Relaxed structures from a DFT study of F on C's site at the C core of the basal 30° Shockley partial in SiC (P63mc)

They can include metastable forms and reference structures, such as a clean host or a free molecule. Learned potentials proposed many of the starting structures, and made any amorphous part.

The defect in the dipole's cell (C447FSi448, net moment 1 μB), relaxed in r2SCAN:
896
Lattice="19.1785 -20.1684 -0.681 18.2296 20.1684 0.7312 0 0 12.3107" pbc="T T T"
C 19.057 -2.834 0.148
Si 20.822 -2.199 0.125
C 15.397 -0.329 0.06
C 17.266 -17.957 0.195
Si 20.831 -17.333 0.2
C 20.899 -5.354 0.237
Si 19.108 -4.728 0.222
C 24.435 -2.801 0.181
Si 15.493 -2.216 0.175
Si 26.21 -2.137 0.194
C 15.55 -15.433 0.286
C 20.885 -15.442 0.252
Si 19.111 -14.808 0.262
C 19.14 -12.913 0.291
C 24.501 -12.929 0.317
Si 15.584 -12.286 0.323
Si 20.925 -12.289 0.292
C 15.592 -10.401 0.322
C 20.933 -10.398 0.302
Si 17.369 -9.77 0.3
Si 22.715 -9.763 0.323
C 17.361 -7.877 0.28
C 22.707 -7.862 0.316
Si 15.582 -7.257 0.294
Si 20.92 -7.244 0.281
C 15.561 -5.372 0.263
Si 13.783 -4.746 0.302
Si 24.475 -4.697 0.275
C 13.736 -2.853 0.253
C 13.805 -12.901 0.363
C 10.258 -10.386 0.427
C 26.288 -10.407 0.385
Si 12.037 -9.769 0.373
C 12.033 -7.884 0.353
Si 10.255 -7.277 0.415
Si 26.286 -7.213 0.391
C 10.25 -5.391 0.426
C 26.282 -5.301 0.357
Si 28.071 -9.772 0.451
C 28.067 -7.858 0.477
Si 8.462 -4.8 0.511
Si 29.895 -4.7 0.544
Si 10.231 -2.482 0.461
C 31.672 -5.352 0.598
C 8.465 -2.912 0.576
C 29.939 -2.802 0.604
C 3.218 -2.843 0.674
Si 4.996 -2.22 0.662
Si 31.752 -2.192 0.691
C 5.079 -0.325 0.757
C 31.878 -0.297 0.839
Si 3.322 0.312 0.781
Si 8.454 0.281 0.793
Si 35.416 0.321 0.842
F 9.903 -0.664 0.941
Si 30.141 0.345 0.911
C 3.422 2.202 0.88
C 8.846 2.088 1.013
C 30.201 2.243 1.026
Si 7.028 2.793 0.953
Si 33.736 2.846 0.963
C 7.09 4.681 1.004
Si 5.299 5.337 0.97
Si 7.112 7.857 1.043
Si 28.48 2.973 1.141
Si 10.696 5.287 1.123
Si 32.016 5.376 1.069
C 10.689 7.204 1.125
C 28.49 4.829 1.162
Si 26.71 5.423 1.239
C 26.709 7.301 1.231
Si 12.472 7.849 1.204
Si 28.488 7.908 1.172
C 12.464 9.75 1.215
Si 24.926 10.402 1.228
C 24.928 12.284 1.225
Si 12.472 12.921 1.249
C 25.001 2.253 1.313
Si 12.525 2.778 1.342
C 12.496 4.676 1.253
C 23.184 4.755 1.319
Si 16.079 5.349 1.321
Si 21.406 5.374 1.339
C 16.054 7.245 1.28
C 21.385 7.266 1.307
Si 17.829 7.876 1.302
Si 23.155 7.898 1.283
C 17.818 9.765 1.292
C 23.15 9.778 1.267
Si 14.248 10.387 1.261
Si 19.596 10.399 1.293
C 14.252 12.289 1.283
C 19.602 12.293 1.303
Si 17.826 12.914 1.311
Si 23.157 12.91 1.273
C 17.85 14.804 1.343
C 23.172 14.794 1.306
Si 16.079 15.437 1.342
Si 21.407 15.432 1.343
Si 25.076 0.353 1.434
C 14.342 2.187 1.411
C 19.711 2.216 1.421
Si 17.922 2.837 1.418
Si 23.226 2.866 1.368
C 17.868 4.726 1.352
C 16.129 17.333 1.404
Si 17.918 17.964 1.423
C 23.347 -0.297 1.521
Si 19.812 0.321 1.524
C 17.997 19.859 1.502
C 18.064 -0.322 1.559
Si 14.457 0.296 1.575
C 19.926 -17.959 1.725
Si 18.162 -17.328 1.742
C 16.397 -2.846 1.715
C 21.734 -2.823 1.687
Si 18.154 -2.21 1.673
Si 23.504 -2.182 1.684
C 12.672 -0.36 1.658
C 18.213 -15.438 1.795
Si 16.444 -14.804 1.824
Si 21.787 -14.812 1.801
C 21.817 -12.914 1.83
Si 18.251 -12.289 1.834
C 18.26 -10.401 1.838
Si 20.039 -9.768 1.837
C 14.699 -7.883 1.843
C 20.032 -7.872 1.821
Si 18.249 -7.252 1.812
C 18.228 -5.365 1.773
C 23.584 -5.336 1.816
Si 16.444 -4.738 1.783
Si 21.785 -4.718 1.77
C 27.208 -2.722 1.814
Si 12.845 -2.239 1.796
C 16.47 -12.911 1.854
Si 12.923 -12.273 1.913
Si 23.605 -12.295 1.853
C 12.928 -10.395 1.904
C 23.61 -10.398 1.869
Si 14.705 -9.772 1.865
Si 25.394 -9.762 1.914
C 25.389 -7.85 1.919
Si 12.921 -7.272 1.881
Si 23.599 -7.231 1.859
C 12.907 -5.39 1.863
Si 27.192 -4.656 1.902
Si 9.365 -9.771 1.974
C 9.362 -7.892 1.961
Si 7.586 -7.279 2.028
Si 28.966 -7.226 2.034
Si 11.133 -4.794 1.969
C 11.098 -2.887 1.998
C 7.589 -5.402 2.058
C 28.976 -5.32 2.051
Si 5.825 -4.755 2.118
Si 29.051 -2.16 2.144
Si 32.58 -4.723 2.161
C 5.85 -2.864 2.185
C 32.63 -2.826 2.229
Si 7.617 -2.262 2.166
Si 2.343 -2.208 2.225
Si 34.428 -2.201 2.27
C 7.681 -0.363 2.309
C 2.416 -0.313 2.302
Si 0.661 0.319 2.321
Si 5.939 0.296 2.338
Si 27.636 0.551 2.346
C 34.516 -0.306 2.369
Si 32.759 0.33 2.404
Si 4.327 2.829 2.442
C 29.274 -0.293 2.455
C 6.102 2.182 2.462
C 32.843 2.22 2.497
C 4.387 4.718 2.494
Si 9.784 2.722 2.644
Si 31.091 2.862 2.566
C 9.789 4.638 2.631
C 31.124 4.752 2.614
Si 8 5.306 2.568
C 8.008 7.217 2.588
C 27.621 2.37 2.704
Si 29.37 5.421 2.694
C 29.376 7.298 2.703
Si 9.793 7.845 2.654
C 9.787 9.751 2.68
Si 11.569 10.39 2.745
Si 25.853 2.919 2.823
C 25.829 4.793 2.796
Si 13.396 5.325 2.793
Si 24.056 5.398 2.842
C 13.376 7.227 2.757
C 18.723 7.256 2.847
C 24.044 7.284 2.82
Si 15.155 7.864 2.807
Si 20.495 7.885 2.844
Si 25.818 7.906 2.777
C 15.144 9.758 2.806
C 20.486 9.771 2.83
C 25.816 9.781 2.76
Si 16.925 10.393 2.829
Si 22.262 10.403 2.811
C 11.569 12.298 2.772
C 16.931 12.29 2.844
C 22.267 12.292 2.815
Si 15.151 12.914 2.832
Si 20.494 12.915 2.843
C 11.606 2.129 2.885
C 22.361 2.231 2.925
Si 15.243 2.822 2.938
Si 20.582 2.848 2.945
C 15.193 4.712 2.86
C 20.53 4.737 2.888
Si 18.748 5.361 2.884
C 15.176 14.807 2.864
C 20.514 14.802 2.876
Si 18.746 15.436 2.892
C 26.057 -0.247 2.987
Si 22.451 0.335 3.039
C 17.043 2.206 2.965
C 18.791 17.33 2.951
C 15.415 -0.337 3.109
C 20.707 -0.312 3.082
Si 17.159 0.31 3.073
C 19.056 -2.835 3.226
Si 15.503 -2.223 3.245
Si 20.82 -2.199 3.204
C 17.265 -17.956 3.272
Si 20.825 -17.33 3.279
C 20.882 -15.44 3.331
Si 19.109 -14.807 3.34
C 15.57 -5.378 3.339
C 20.899 -5.355 3.316
Si 19.109 -4.729 3.3
C 13.754 -2.871 3.319
C 24.451 -2.788 3.257
Si 26.238 -2.118 3.278
Si 11.79 0.247 3.265
C 15.551 -15.433 3.363
C 13.805 -12.902 3.441
C 19.139 -12.912 3.369
C 24.498 -12.924 3.394
Si 15.585 -12.288 3.4
Si 20.924 -12.289 3.37
C 15.594 -10.404 3.398
C 20.932 -10.398 3.379
Si 17.371 -9.772 3.377
Si 22.714 -9.764 3.401
C 12.034 -7.894 3.431
C 17.365 -7.88 3.357
C 22.707 -7.864 3.394
Si 15.587 -7.263 3.372
Si 20.92 -7.245 3.359
C 26.284 -5.301 3.433
Si 13.793 -4.762 3.379
Si 24.481 -4.691 3.352
C 10.256 -10.387 3.505
C 26.288 -10.406 3.463
Si 12.038 -9.775 3.451
Si 28.071 -9.771 3.529
Si 10.252 -7.295 3.491
Si 26.286 -7.213 3.468
C 10.246 -5.427 3.502
C 28.068 -7.858 3.554
Si 8.474 -4.794 3.597
Si 29.893 -4.701 3.626
Si 10.226 -2.326 3.622
C 31.672 -5.352 3.676
C 8.467 -2.917 3.665
C 29.935 -2.804 3.694
Si 4.978 -2.222 3.745
C 3.206 -2.846 3.751
Si 31.747 -2.188 3.776
C 5.034 -0.328 3.839
C 31.859 -0.293 3.935
Si 3.297 0.315 3.86
Si 8.566 0.263 3.901
Si 35.417 0.322 3.919
Si 30.101 0.353 4.006
C 3.414 2.205 3.959
Si 7.025 2.804 4.04
Si 33.736 2.847 4.04
Si 5.296 5.344 4.049
C 10.207 -0.51 4.144
C 8.803 2.136 4.102
C 30.204 2.241 4.11
C 7.078 4.694 4.083
Si 32.017 5.376 4.147
Si 7.111 7.858 4.121
Si 28.475 2.929 4.228
C 28.486 4.805 4.244
Si 10.701 5.292 4.201
C 10.691 7.207 4.201
Si 28.487 7.908 4.25
C 12.505 4.685 4.323
Si 26.712 5.417 4.317
C 26.709 7.297 4.309
Si 12.474 7.85 4.281
C 12.465 9.751 4.292
C 23.149 9.778 4.344
Si 14.248 10.388 4.339
Si 24.926 10.4 4.307
C 24.927 12.282 4.305
Si 12.472 12.921 4.326
C 25.001 2.263 4.387
Si 12.541 2.791 4.416
Si 23.227 2.867 4.442
C 17.868 4.726 4.429
C 23.184 4.755 4.396
Si 16.079 5.348 4.398
Si 21.406 5.374 4.416
C 16.054 7.245 4.357
C 21.385 7.266 4.385
Si 17.829 7.876 4.379
Si 23.154 7.898 4.361
C 17.818 9.765 4.37
Si 19.596 10.399 4.371
C 14.253 12.29 4.361
C 19.602 12.292 4.381
Si 17.826 12.914 4.389
Si 23.155 12.908 4.352
C 17.85 14.804 4.421
C 23.168 14.79 4.385
Si 16.079 15.437 4.419
Si 21.403 15.43 4.422
Si 25.116 0.37 4.494
C 14.363 2.189 4.481
C 19.711 2.216 4.499
Si 17.923 2.836 4.495
C 16.129 17.333 4.481
Si 17.916 17.964 4.501
C 18.057 -0.321 4.637
C 23.367 -0.289 4.581
Si 14.545 0.293 4.636
Si 19.808 0.32 4.603
C 17.995 19.859 4.579
C 12.85 -0.372 4.71
C 19.923 -17.958 4.804
Si 18.16 -17.328 4.821
Si 21.787 -4.717 4.847
C 16.397 -2.846 4.794
C 21.738 -2.821 4.762
Si 18.154 -2.209 4.751
Si 23.509 -2.174 4.756
C 18.211 -15.438 4.874
Si 16.443 -14.804 4.903
Si 21.785 -14.81 4.88
C 16.469 -12.911 4.932
C 21.816 -12.913 4.908
Si 18.25 -12.289 4.913
Si 23.605 -12.294 4.932
C 18.26 -10.402 4.916
C 23.61 -10.397 4.948
Si 14.709 -9.778 4.943
Si 20.039 -9.768 4.915
C 14.708 -7.895 4.92
C 20.032 -7.872 4.9
Si 18.25 -7.253 4.89
Si 23.599 -7.231 4.935
C 12.932 -5.423 4.938
C 18.229 -5.366 4.851
C 23.585 -5.336 4.891
Si 16.445 -4.739 4.862
C 27.199 -2.732 4.895
Si 12.881 -2.265 4.867
Si 12.924 -12.274 4.99
C 12.929 -10.397 4.983
Si 25.395 -9.762 4.992
C 9.362 -7.896 5.043
C 25.389 -7.849 4.997
Si 12.933 -7.289 4.958
Si 11.158 -4.842 5.024
Si 27.189 -4.659 4.981
C 11.172 -3.014 5.026
Si 9.364 -9.773 5.054
Si 7.587 -7.277 5.107
Si 28.965 -7.227 5.112
C 7.589 -5.404 5.136
C 28.973 -5.323 5.13
Si 5.826 -4.755 5.195
Si 32.582 -4.725 5.238
Si 7.598 -2.247 5.229
Si 29.022 -2.148 5.223
C 5.838 -2.869 5.259
C 32.635 -2.829 5.305
Si 2.339 -2.208 5.306
Si 34.431 -2.201 5.347
C 7.605 -0.358 5.348
C 2.408 -0.313 5.386
C 34.525 -0.306 5.445
Si 0.656 0.319 5.403
Si 5.915 0.301 5.401
C 29.162 -0.262 5.516
Si 32.772 0.331 5.473
C 6.091 2.187 5.539
Si 4.324 2.832 5.521
C 32.847 2.221 5.575
Si 31.095 2.864 5.641
C 4.384 4.721 5.571
Si 8.003 5.307 5.643
Si 9.8 2.731 5.701
C 9.797 4.647 5.707
C 31.126 4.753 5.691
C 8.008 7.219 5.665
Si 9.794 7.846 5.732
C 27.592 2.374 5.777
Si 29.371 5.423 5.763
C 13.376 7.23 5.834
C 29.377 7.299 5.778
C 9.788 9.753 5.757
C 25.815 9.779 5.838
Si 11.57 10.39 5.823
C 10.248 -0.518 5.912
C 11.645 2.151 5.943
Si 25.839 2.93 5.898
C 15.195 4.714 5.938
C 25.823 4.8 5.876
Si 13.398 5.328 5.872
Si 24.052 5.401 5.92
C 18.723 7.256 5.924
C 24.042 7.285 5.898
Si 15.155 7.865 5.885
Si 20.494 7.885 5.922
Si 25.817 7.905 5.854
C 15.144 9.758 5.883
C 20.486 9.771 5.908
Si 16.925 10.393 5.907
Si 22.262 10.403 5.889
C 11.569 12.298 5.85
C 16.931 12.29 5.922
C 22.267 12.291 5.894
Si 15.152 12.914 5.91
Si 20.493 12.914 5.921
C 15.178 14.806 5.942
C 25.95 -0.284 6.044
C 17.047 2.207 6.044
C 22.365 2.231 6.003
Si 15.247 2.823 6.016
Si 20.584 2.848 6.023
C 20.531 4.737 5.966
Si 18.749 5.361 5.961
C 20.513 14.801 5.955
Si 18.745 15.435 5.971
C 18.788 17.33 6.031
Si 22.463 0.336 6.108
Si 27.591 0.555 6.141
C 15.425 -0.332 6.204
C 20.715 -0.311 6.156
Si 11.885 0.258 6.173
Si 17.165 0.311 6.163
C 19.058 -2.834 6.304
C 24.434 -2.801 6.336
Si 15.507 -2.22 6.327
Si 20.823 -2.199 6.281
Si 26.21 -2.137 6.35
C 17.265 -17.956 6.352
Si 20.827 -17.33 6.357
C 15.55 -15.433 6.442
C 20.882 -15.44 6.408
Si 19.11 -14.807 6.418
C 19.139 -12.912 6.447
Si 20.924 -12.289 6.448
C 17.366 -7.881 6.436
Si 15.587 -7.263 6.449
Si 20.921 -7.244 6.437
C 15.572 -5.379 6.418
C 20.9 -5.354 6.393
Si 19.11 -4.729 6.378
Si 24.475 -4.697 6.431
C 13.763 -2.871 6.406
C 13.805 -12.902 6.52
C 24.501 -12.928 6.472
Si 15.584 -12.288 6.48
C 15.594 -10.404 6.479
C 20.932 -10.398 6.458
C 26.288 -10.406 6.54
Si 12.038 -9.775 6.53
Si 17.371 -9.772 6.456
Si 22.715 -9.763 6.479
C 12.035 -7.895 6.509
C 22.708 -7.862 6.472
Si 26.286 -7.213 6.547
C 26.282 -5.301 6.513
Si 13.793 -4.761 6.456
Si 10.263 -2.321 6.509
C 10.257 -10.389 6.584
Si 28.072 -9.771 6.607
C 28.067 -7.858 6.632
Si 10.253 -7.289 6.572
C 10.25 -5.425 6.576
Si 8.483 -4.78 6.663
Si 29.895 -4.7 6.699
C 8.49 -2.902 6.712
C 31.672 -5.352 6.753
C 3.209 -2.846 6.83
C 29.939 -2.802 6.759
Si 4.983 -2.219 6.82
Si 31.752 -2.192 6.847
Si 8.674 0.23 6.816
C 5.035 -0.326 6.917
Si 3.301 0.315 6.942
C 31.878 -0.297 6.994
Si 35.415 0.322 7
C 3.414 2.205 7.038
Si 30.141 0.344 7.066
Si 7.05 2.782 7.106
Si 33.736 2.846 7.119
Si 5.303 5.337 7.125
C 8.848 2.109 7.16
C 30.202 2.243 7.181
C 7.089 4.682 7.157
Si 32.016 5.376 7.225
Si 7.112 7.858 7.199
Si 28.48 2.973 7.297
C 28.49 4.829 7.318
Si 10.702 5.295 7.279
C 10.691 7.21 7.28
Si 28.487 7.906 7.329
C 12.506 4.691 7.402
Si 26.71 5.422 7.395
C 16.054 7.246 7.435
C 26.708 7.299 7.387
Si 12.474 7.851 7.359
Si 23.154 7.898 7.439
C 12.465 9.752 7.37
C 17.818 9.765 7.448
C 23.15 9.778 7.423
Si 14.249 10.388 7.416
Si 19.596 10.399 7.449
Si 24.926 10.401 7.385
C 14.253 12.29 7.438
C 24.928 12.283 7.384
Si 12.472 12.921 7.404
Si 23.157 12.909 7.43
C 25.001 2.253 7.468
Si 12.543 2.796 7.489
Si 23.226 2.866 7.523
C 17.869 4.727 7.507
C 23.184 4.754 7.475
Si 16.08 5.35 7.476
Si 21.406 5.373 7.494
C 21.385 7.266 7.463
Si 17.829 7.876 7.457
C 19.602 12.292 7.459
Si 17.826 12.914 7.467
C 17.85 14.804 7.5
C 23.17 14.791 7.464
Si 16.078 15.437 7.498
Si 21.405 15.431 7.5
Si 25.076 0.353 7.589
C 14.36 2.193 7.558
C 19.713 2.217 7.576
Si 17.925 2.837 7.572
C 16.128 17.333 7.56
Si 17.916 17.964 7.581
C 18.071 -0.321 7.714
C 23.347 -0.297 7.677
Si 14.495 0.297 7.71
Si 19.816 0.321 7.68
C 17.995 19.859 7.663
C 21.734 -2.823 7.844
Si 18.156 -2.209 7.83
Si 23.504 -2.181 7.84
C 12.749 -0.352 7.764
C 19.927 -17.959 7.883
Si 18.163 -17.328 7.899
C 18.229 -5.365 7.929
Si 16.446 -4.738 7.939
Si 21.785 -4.718 7.926
C 16.4 -2.846 7.874
Si 12.849 -2.235 7.93
C 18.213 -15.439 7.951
Si 16.444 -14.804 7.981
Si 21.789 -14.813 7.956
C 16.47 -12.911 8.011
C 21.817 -12.915 7.985
Si 18.251 -12.289 7.991
Si 23.606 -12.296 8.008
C 18.26 -10.401 7.995
C 23.61 -10.398 8.025
Si 14.705 -9.772 8.02
Si 20.039 -9.768 7.993
C 14.7 -7.885 7.998
C 20.032 -7.872 7.978
Si 12.922 -7.271 8.033
Si 18.25 -7.252 7.968
Si 23.599 -7.231 8.015
C 12.911 -5.394 8.013
C 23.584 -5.336 7.972
C 27.208 -2.722 7.97
Si 12.923 -12.273 8.07
C 12.928 -10.395 8.062
Si 9.365 -9.769 8.133
Si 25.395 -9.762 8.07
C 9.364 -7.891 8.123
C 25.389 -7.85 8.075
Si 11.137 -4.772 8.083
Si 27.192 -4.656 8.058
C 11.115 -2.894 8.073
Si 7.59 -7.271 8.182
Si 28.966 -7.226 8.189
C 7.597 -5.396 8.209
C 28.976 -5.32 8.206
Si 5.835 -4.748 8.268
Si 32.58 -4.723 8.317
C 5.863 -2.86 8.328
Si 7.643 -2.238 8.285
Si 29.051 -2.16 8.299
C 32.63 -2.826 8.385
Si 2.345 -2.208 8.383
Si 34.428 -2.201 8.426
C 7.72 -0.355 8.369
Si 5.984 0.292 8.441
C 2.418 -0.313 8.469
C 34.516 -0.306 8.527
Si 0.663 0.319 8.484
Si 27.636 0.551 8.502
C 29.274 -0.293 8.61
Si 32.759 0.33 8.56
C 6.111 2.18 8.61
Si 4.338 2.824 8.592
C 4.389 4.716 8.648
C 32.843 2.22 8.653
Si 31.091 2.862 8.722
Si 8.005 5.304 8.718
C 8.008 7.218 8.742
Si 9.803 2.717 8.771
C 9.796 4.643 8.782
C 31.124 4.752 8.77
Si 29.37 5.421 8.85
Si 9.794 7.845 8.81
C 9.788 9.752 8.836
C 27.621 2.37 8.86
Si 13.398 5.329 8.949
C 13.376 7.231 8.914
C 29.376 7.298 8.859
Si 25.818 7.906 8.932
C 25.816 9.781 8.916
Si 11.57 10.39 8.901
C 11.569 12.298 8.928
C 11.644 2.163 9.019
Si 25.853 2.919 8.978
C 15.195 4.715 9.016
C 20.53 4.737 9.045
C 25.828 4.793 8.952
Si 18.747 5.361 9.04
Si 24.055 5.399 8.998
C 18.722 7.256 9.003
C 24.044 7.284 8.975
Si 15.155 7.865 8.963
Si 20.494 7.885 9
C 15.144 9.758 8.961
C 20.486 9.771 8.986
Si 16.925 10.393 8.984
Si 22.262 10.404 8.967
C 16.931 12.29 9
C 22.267 12.292 8.972
Si 15.151 12.914 8.988
Si 20.494 12.915 8.999
C 15.176 14.807 9.021
C 20.515 14.802 9.033
Si 18.747 15.436 9.049
C 26.056 -0.247 9.143
C 17.048 2.207 9.12
C 22.36 2.231 9.081
Si 15.248 2.825 9.09
Si 20.581 2.848 9.102
C 18.792 17.33 9.109
C 20.706 -0.311 9.24
Si 17.165 0.311 9.229
Si 22.451 0.336 9.196
C 15.426 -0.332 9.259
Si 11.815 0.268 9.277
C 17.266 -17.956 9.428
Si 20.834 -17.334 9.433
C 19.055 -2.834 9.385
C 24.451 -2.788 9.413
Si 15.496 -2.218 9.399
Si 20.819 -2.199 9.361
Si 26.238 -2.118 9.433
C 15.551 -15.433 9.519
C 20.886 -15.443 9.486
Si 19.112 -14.809 9.495
C 19.14 -12.914 9.525
C 24.5 -12.927 9.549
Si 20.925 -12.29 9.525
C 20.932 -10.399 9.535
Si 17.369 -9.771 9.533
C 17.363 -7.878 9.513
C 22.707 -7.864 9.549
Si 15.584 -7.258 9.526
Si 20.92 -7.244 9.515
C 15.565 -5.374 9.495
C 20.899 -5.354 9.472
Si 13.786 -4.749 9.527
Si 19.108 -4.728 9.457
Si 24.481 -4.69 9.508
C 13.743 -2.863 9.474
C 13.806 -12.901 9.597
Si 15.584 -12.286 9.557
C 15.592 -10.401 9.556
C 26.289 -10.407 9.618
Si 12.037 -9.768 9.607
Si 22.715 -9.765 9.557
C 12.034 -7.884 9.587
Si 10.257 -7.27 9.645
Si 26.286 -7.213 9.623
C 10.255 -5.391 9.65
C 26.284 -5.301 9.589
Si 10.236 -2.241 9.632
C 10.245 -0.465 9.581
C 10.257 -10.385 9.662
Si 28.072 -9.772 9.684
C 28.068 -7.858 9.709
Si 8.481 -4.769 9.739
C 31.671 -5.352 9.831
Si 29.893 -4.701 9.782
C 8.485 -2.897 9.799
C 29.935 -2.804 9.849
C 3.221 -2.842 9.906
Si 5.003 -2.221 9.889
Si 31.746 -2.188 9.932
Si 8.682 0.256 9.936
C 5.093 -0.328 9.982
Si 3.332 0.311 10.013
C 31.858 -0.293 10.091
Si 35.418 0.321 10.076
C 3.426 2.201 10.113
Si 30.101 0.353 10.161
C 8.827 2.134 10.239
Si 7.047 2.794 10.177
Si 33.737 2.847 10.196
C 7.084 4.688 10.234
Si 5.301 5.339 10.201
C 30.204 2.241 10.265
Si 32.017 5.376 10.302
Si 7.112 7.856 10.275
Si 28.474 2.929 10.384
C 28.486 4.805 10.4
Si 10.699 5.287 10.354
C 10.69 7.205 10.359
Si 12.473 7.848 10.438
Si 28.487 7.91 10.406
C 12.464 9.75 10.449
C 25.001 2.263 10.543
C 12.505 4.689 10.482
Si 26.713 5.417 10.473
C 16.053 7.245 10.514
C 21.385 7.266 10.54
C 26.71 7.298 10.464
Si 17.828 7.875 10.535
Si 23.155 7.898 10.516
C 17.818 9.765 10.525
C 23.15 9.779 10.5
Si 14.248 10.387 10.494
Si 19.596 10.399 10.527
Si 24.927 10.403 10.462
C 14.252 12.289 10.516
C 19.602 12.292 10.537
C 24.929 12.285 10.459
Si 12.471 12.921 10.482
Si 17.826 12.914 10.544
Si 23.158 12.911 10.506
C 23.174 14.795 10.539
Si 25.116 0.37 10.65
C 14.367 2.194 10.636
Si 12.547 2.795 10.554
Si 23.227 2.867 10.598
C 17.867 4.726 10.586
C 23.184 4.755 10.552
Si 16.077 5.348 10.555
Si 21.406 5.374 10.571
C 17.851 14.804 10.578
Si 16.079 15.437 10.575
Si 21.409 15.433 10.575
C 16.13 17.333 10.637
C 23.367 -0.288 10.737
C 19.709 2.216 10.656
Si 17.92 2.836 10.652
Si 17.918 17.964 10.657
C 17.997 19.859 10.739
C 12.849 -0.357 10.801
C 18.051 -0.319 10.798
Si 14.544 0.303 10.781
Si 19.804 0.32 10.761
C 21.738 -2.82 10.918
Si 18.148 -2.208 10.909
Si 23.509 -2.174 10.912
C 19.929 -17.96 10.959
Si 18.164 -17.329 10.976
C 18.213 -15.439 11.029
Si 21.79 -14.814 11.034
Si 18.247 -7.251 11.046
C 18.224 -5.363 11.007
C 23.585 -5.336 11.046
Si 16.439 -4.735 11.017
Si 21.787 -4.717 11.002
C 16.387 -2.841 10.952
Si 12.866 -2.224 11.011
Si 16.444 -14.804 11.058
C 16.47 -12.911 11.088
C 21.818 -12.916 11.063
Si 12.924 -12.271 11.146
Si 18.251 -12.289 11.068
Si 23.607 -12.296 11.086
C 12.928 -10.392 11.138
C 18.259 -10.401 11.072
C 23.611 -10.398 11.103
Si 14.704 -9.769 11.098
Si 20.039 -9.768 11.07
Si 25.395 -9.762 11.147
C 14.698 -7.881 11.076
C 20.03 -7.872 11.055
Si 12.921 -7.266 11.112
Si 23.599 -7.231 11.091
C 12.91 -5.384 11.093
Si 27.189 -4.659 11.136
C 27.199 -2.732 11.051
Si 9.367 -9.765 11.208
C 9.366 -7.882 11.196
C 25.389 -7.85 11.152
Si 11.137 -4.777 11.172
C 11.109 -2.876 11.191
Si 7.588 -7.274 11.257
Si 28.965 -7.228 11.267
C 7.593 -5.398 11.283
C 28.973 -5.324 11.285
Si 5.831 -4.75 11.346
Si 32.581 -4.725 11.393
C 5.863 -2.858 11.413
Si 7.636 -2.25 11.36
Si 29.022 -2.148 11.378
C 32.635 -2.829 11.46
Si 2.35 -2.208 11.458
Si 34.431 -2.201 11.502
C 7.747 -0.357 11.5
C 2.429 -0.313 11.537
Si 5.982 0.293 11.538
C 34.524 -0.306 11.6
Si 0.668 0.318 11.557
Si 32.771 0.331 11.629
C 29.162 -0.262 11.671
C 6.114 2.179 11.688
C 32.846 2.221 11.73
Si 4.336 2.824 11.671
C 4.391 4.714 11.726
Si 9.789 2.711 11.832
Si 31.095 2.865 11.796
C 31.126 4.753 11.847
Si 8.004 5.302 11.794
C 8.008 7.215 11.821
C 27.592 2.374 11.933
C 9.793 4.633 11.865
Si 29.371 5.423 11.918
C 29.377 7.3 11.933
Si 9.793 7.844 11.887
C 9.787 9.751 11.913
C 25.823 4.8 12.031
Si 13.393 5.323 12.031
C 13.375 7.226 11.993
Si 15.154 7.863 12.042
Si 25.819 7.908 12.009
C 15.143 9.757 12.039
C 25.817 9.784 11.992
Si 11.569 10.389 11.978
Si 22.262 10.404 12.044
C 11.569 12.297 12.006
C 22.268 12.293 12.048
C 11.632 2.147 12.092
Si 25.839 2.93 12.053
C 15.191 4.712 12.098
C 20.531 4.737 12.122
Si 18.748 5.361 12.117
Si 24.052 5.402 12.075
C 18.723 7.256 12.08
C 24.043 7.287 12.053
Si 20.495 7.885 12.077
C 20.487 9.771 12.063
Si 16.925 10.393 12.062
C 16.931 12.29 12.078
Si 15.152 12.913 12.065
Si 20.494 12.916 12.076
C 15.177 14.805 12.098
C 20.516 14.803 12.109
Si 18.748 15.436 12.126
C 25.95 -0.284 12.199
C 17.04 2.207 12.203
C 22.364 2.231 12.158
Si 15.239 2.822 12.174
Si 20.583 2.848 12.179
C 18.795 17.331 12.185
C 20.714 -0.311 12.313
Si 11.971 0.289 12.271
Si 17.149 0.312 12.325
Si 22.462 0.336 12.264
Si 27.591 0.555 12.296
